TiBrCl (Imma)

This crystal was derived from TiBrCl (P4/nmm; itself a randomly generated crystal) by rearranging the Cl and Br atoms into a pattern of space group Imma.

PBE: plane-wave DFT (VASP), gave the structure
PET-OMat-S: machine-learned potential, relaxed for itself
LAK: meta-GGA DFT (VASP), at the PBE geometry

Computing times, on virtual CPUs of a shared server
Method | k-points | One run
PBE (VASP) | 4×4×4 | 3.1 min on 4 CPUs
LAK (VASP) | 4×4×4 | 4.1 min on 6 CPUs
PET-OMat-S | n/a | under 1 s on 1 CPU
One run is the wall time to compute the 12-atom cell from scratch, at fixed geometry with those k-points, plus any analysis of its bands, orbitals and charges, which differs between methods.

A machine-learned potential finds that this structure, once disturbed, distorts and gains at least 204 meV per atom. The formation energy's elemental references include the Br2 molecule. The spins were started parallel, and another order may lie lower.

The crystal is orthorhombic (Imma). Its primitive cell in extended XYZ format, in Å:
12
Lattice="-4.5738 4.5738 0 -4.5878 -4.5878 0 4.5808 0.007 6.4711" pbc="T T T"
Cl -2.294 -2.294 3.197
Cl 0 0 3.197
Cl -2.294 -2.294 0.038
Cl 0 0 0.038
Br -2.287 2.287 3.266
Br -4.581 -0.007 3.266
Br -2.294 -2.294 6.441
Br 0 0 6.441
Ti -6.948 0.066 1.618
Ti -2.213 -0.08 1.618
Ti 0.004 2.29 4.853
Ti -0.004 -2.29 4.853

Property | Method and value
Band gap (eV) | PBE gives 0.85, LAK gives 1.95
Formation energy (eV/atom) | PBE gives −1.031, PET-OMat-S gives −1.104
Spin moment per atom (μB) | PBE gives 0.67, LAK gives 0.67
Volume per atom (Å³) | PBE gives 22.63, PET-OMat-S gives 22.81

In PBE the valence edge is mainly Ti d; the conduction edge is mainly Ti d.

At 0 K, PET-OMat-S finds it unstable, with imaginary vibration at the zone centre (down to 26i cm⁻¹). In PBE another ordering, of space group F-43m, lies 2 meV/atom lower.